Relaxed structures from a DFT study of CH2CC adsorbed on Ru(0001)

They can include metastable forms and reference structures, such as a clean host or a free molecule. Learned potentials proposed many of the starting structures, and made any amorphous part.

A slab (C3H2Ru64), relaxed in rev-vdW-DF2 with the first 32 atoms held:
69
Lattice="10.8425 0 0 -5.4212 9.3898 0 0 0 22.5" pbc="T T F"
Ru 0 1.565 6
Ru 2.711 1.565 6
Ru 5.421 1.565 6
Ru 8.132 1.565 6
Ru -1.355 3.912 6
Ru 1.355 3.912 6
Ru 4.066 3.912 6
Ru 6.777 3.912 6
Ru -2.711 6.26 6
Ru 0 6.26 6
Ru 2.711 6.26 6
Ru 5.421 6.26 6
Ru -4.066 8.607 6
Ru -1.355 8.607 6
Ru 1.355 8.607 6
Ru 4.066 8.607 6
Ru 1.355 0.783 8.138
Ru 4.066 0.783 8.138
Ru 6.777 0.783 8.138
Ru 9.487 0.783 8.138
Ru 0 3.13 8.138
Ru 2.711 3.13 8.138
Ru 5.421 3.13 8.138
Ru 8.132 3.13 8.138
Ru -1.355 5.477 8.138
Ru 1.355 5.477 8.138
Ru 4.066 5.477 8.138
Ru 6.777 5.477 8.138
Ru -2.711 7.825 8.138
Ru 0 7.825 8.138
Ru 2.711 7.825 8.138
Ru 5.421 7.825 8.138
Ru 2.712 6.252 10.234
Ru 1.34 8.611 10.238
Ru 0.014 1.56 10.271
Ru 2.716 1.551 10.276
Ru 5.433 1.56 10.269
Ru 8.138 1.56 10.27
Ru -1.344 3.909 10.268
Ru 1.359 3.922 10.279
Ru 4.064 3.896 10.269
Ru 6.785 3.909 10.27
Ru 0.022 6.249 10.278
Ru -2.7 6.259 10.269
Ru 5.426 6.254 10.274
Ru -4.063 8.6 10.271
Ru -1.356 8.605 10.277
Ru 4.066 8.6 10.277
Ru 1.36 0.781 12.331
Ru 4.083 0.785 12.331
Ru 6.79 0.759 12.327
Ru 9.494 0.828 12.329
Ru 0.01 3.141 12.339
Ru 2.707 3.071 12.329
Ru 5.417 3.136 12.325
Ru 8.143 3.13 12.328
Ru -1.327 5.473 12.336
Ru 6.805 5.459 12.327
Ru -2.704 7.808 12.329
Ru -0.03 7.839 12.326
Ru 4.152 5.393 12.366
Ru 1.328 5.458 12.446
Ru 5.431 7.813 12.429
Ru 2.703 7.923 12.37
C 2.743 6.2 13.654
C 3.744 7.08 13.983
C 4.918 7.59 14.596
H 4.863 8.598 15.015
H 5.548 6.895 15.161

A slab (C3H2Ru64), relaxed in rev-vdW-DF2 with the first 32 atoms held:
69
Lattice="10.8425 0 0 -5.4212 9.3898 0 0 0 22.5" pbc="T T F"
Ru 0 1.565 6
Ru 2.711 1.565 6
Ru 5.421 1.565 6
Ru 8.132 1.565 6
Ru -1.355 3.912 6
Ru 1.355 3.912 6
Ru 4.066 3.912 6
Ru 6.777 3.912 6
Ru -2.711 6.26 6
Ru 0 6.26 6
Ru 2.711 6.26 6
Ru 5.421 6.26 6
Ru -4.066 8.607 6
Ru -1.355 8.607 6
Ru 1.355 8.607 6
Ru 4.066 8.607 6
Ru 1.355 0.783 8.138
Ru 4.066 0.783 8.138
Ru 6.777 0.783 8.138
Ru 9.487 0.783 8.138
Ru 0 3.13 8.138
Ru 2.711 3.13 8.138
Ru 5.421 3.13 8.138
Ru 8.132 3.13 8.138
Ru -1.355 5.477 8.138
Ru 1.355 5.477 8.138
Ru 4.066 5.477 8.138
Ru 6.777 5.477 8.138
Ru -2.711 7.825 8.138
Ru 0 7.825 8.138
Ru 2.711 7.825 8.138
Ru 5.421 7.825 8.138
Ru -2.709 6.259 10.24
Ru 0.008 1.56 10.271
Ru 2.717 1.558 10.27
Ru 5.427 1.562 10.269
Ru 8.137 1.553 10.271
Ru -1.349 3.907 10.272
Ru 1.363 3.908 10.266
Ru 4.075 3.911 10.27
Ru 6.784 3.916 10.269
Ru 0.008 6.257 10.272
Ru 2.719 6.255 10.271
Ru 5.434 6.255 10.276
Ru -4.055 8.599 10.276
Ru -1.355 8.599 10.269
Ru 1.368 8.608 10.271
Ru 4.061 8.61 10.269
Ru 1.359 0.777 12.34
Ru 4.058 0.759 12.334
Ru 6.771 0.786 12.332
Ru 9.496 0.791 12.331
Ru 0.009 3.117 12.331
Ru 2.716 3.127 12.331
Ru 5.438 3.149 12.334
Ru 8.138 3.084 12.329
Ru 1.372 5.476 12.331
Ru 4.073 5.478 12.34
Ru 0.043 7.843 12.33
Ru 2.708 7.814 12.331
Ru 5.386 7.846 12.329
Ru -1.302 5.448 12.368
Ru 6.701 5.429 12.412
Ru -2.707 7.916 12.411
C -2.786 6.304 13.61
C -1.807 5.756 14.416
C -1.369 5.524 15.655
H -0.433 4.996 15.842
H -1.946 5.862 16.521

A slab (C3H2Ru64), relaxed in rev-vdW-DF2 with the first 32 atoms held:
69
Lattice="10.8425 0 0 -5.4212 9.3898 0 0 0 22.5" pbc="T T F"
Ru 0 1.565 6
Ru 2.711 1.565 6
Ru 5.421 1.565 6
Ru 8.132 1.565 6
Ru -1.355 3.912 6
Ru 1.355 3.912 6
Ru 4.066 3.912 6
Ru 6.777 3.912 6
Ru -2.711 6.26 6
Ru 0 6.26 6
Ru 2.711 6.26 6
Ru 5.421 6.26 6
Ru -4.066 8.607 6
Ru -1.355 8.607 6
Ru 1.355 8.607 6
Ru 4.066 8.607 6
Ru 1.355 0.783 8.138
Ru 4.066 0.783 8.138
Ru 6.777 0.783 8.138
Ru 9.487 0.783 8.138
Ru 0 3.13 8.138
Ru 2.711 3.13 8.138
Ru 5.421 3.13 8.138
Ru 8.132 3.13 8.138
Ru -1.355 5.477 8.138
Ru 1.355 5.477 8.138
Ru 4.066 5.477 8.138
Ru 6.777 5.477 8.138
Ru -2.711 7.825 8.138
Ru 0 7.825 8.138
Ru 2.711 7.825 8.138
Ru 5.421 7.825 8.138
Ru 6.786 3.893 10.248
Ru -2.699 6.253 10.247
Ru -1.333 8.609 10.248
Ru 4.065 8.608 10.248
Ru 0.006 1.554 10.277
Ru 2.718 1.556 10.271
Ru 5.423 1.564 10.272
Ru 8.143 1.555 10.276
Ru -1.349 3.918 10.269
Ru 1.363 3.908 10.264
Ru 4.077 3.91 10.271
Ru -0.001 6.252 10.27
Ru 2.723 6.26 10.277
Ru 5.421 6.256 10.275
Ru -4.063 8.61 10.275
Ru 1.369 8.602 10.276
Ru 1.361 0.829 12.344
Ru 4.064 0.758 12.326
Ru 6.773 0.785 12.334
Ru 9.496 0.775 12.329
Ru 0.008 3.124 12.327
Ru 2.711 3.13 12.329
Ru 5.441 3.144 12.325
Ru 8.14 3.09 12.322
Ru 4.029 5.448 12.344
Ru 1.365 5.473 12.327
Ru 0.039 7.838 12.322
Ru 2.721 7.821 12.329
Ru 6.756 5.437 12.363
Ru -1.345 5.471 12.422
Ru 5.436 7.817 12.428
Ru -2.686 7.863 12.363
C 6.68 7.098 13.801
C -3.021 6.439 14.042
C -1.866 5.772 14.549
H -2.042 4.816 15.057
H -1.126 6.403 15.058

A slab (C3H2Ru64), relaxed in rev-vdW-DF2 with the first 32 atoms held:
69
Lattice="10.8425 0 0 -5.4212 9.3898 0 0 0 22.5" pbc="T T F"
Ru 0 1.565 6
Ru 2.711 1.565 6
Ru 5.421 1.565 6
Ru 8.132 1.565 6
Ru -1.355 3.912 6
Ru 1.355 3.912 6
Ru 4.066 3.912 6
Ru 6.777 3.912 6
Ru -2.711 6.26 6
Ru 0 6.26 6
Ru 2.711 6.26 6
Ru 5.421 6.26 6
Ru -4.066 8.607 6
Ru -1.355 8.607 6
Ru 1.355 8.607 6
Ru 4.066 8.607 6
Ru 1.355 0.783 8.138
Ru 4.066 0.783 8.138
Ru 6.777 0.783 8.138
Ru 9.487 0.783 8.138
Ru 0 3.13 8.138
Ru 2.711 3.13 8.138
Ru 5.421 3.13 8.138
Ru 8.132 3.13 8.138
Ru -1.355 5.477 8.138
Ru 1.355 5.477 8.138
Ru 4.066 5.477 8.138
Ru 6.777 5.477 8.138
Ru -2.711 7.825 8.138
Ru 0 7.825 8.138
Ru 2.711 7.825 8.138
Ru 5.421 7.825 8.138
Ru 5.428 1.554 10.249
Ru -2.693 6.269 10.249
Ru 2.706 6.268 10.246
Ru 5.427 6.261 10.248
Ru 0.008 1.562 10.263
Ru 2.723 1.561 10.276
Ru 8.134 1.563 10.276
Ru -1.351 3.911 10.271
Ru 1.366 3.912 10.271
Ru 4.073 3.902 10.277
Ru 6.785 3.902 10.275
Ru 0.009 6.252 10.273
Ru -4.068 8.599 10.269
Ru -1.344 8.611 10.274
Ru 1.359 8.608 10.275
Ru 4.083 8.599 10.268
Ru 1.357 0.789 12.329
Ru 4.074 0.788 12.33
Ru 6.778 0.789 12.328
Ru 9.491 0.789 12.326
Ru 0.001 3.129 12.329
Ru 2.67 3.103 12.341
Ru 8.175 3.108 12.341
Ru -1.374 5.482 12.324
Ru 1.383 5.484 12.324
Ru 0.002 7.814 12.336
Ru 2.69 7.847 12.321
Ru -2.675 7.851 12.319
Ru 5.427 3.143 12.428
Ru 4.016 5.468 12.371
Ru 6.833 5.474 12.369
Ru 5.421 7.831 12.424
C 5.418 4.582 13.801
C 5.449 5.904 14.034
C 5.433 7.236 14.546
H 6.35 7.574 15.044
H 4.518 7.547 15.064
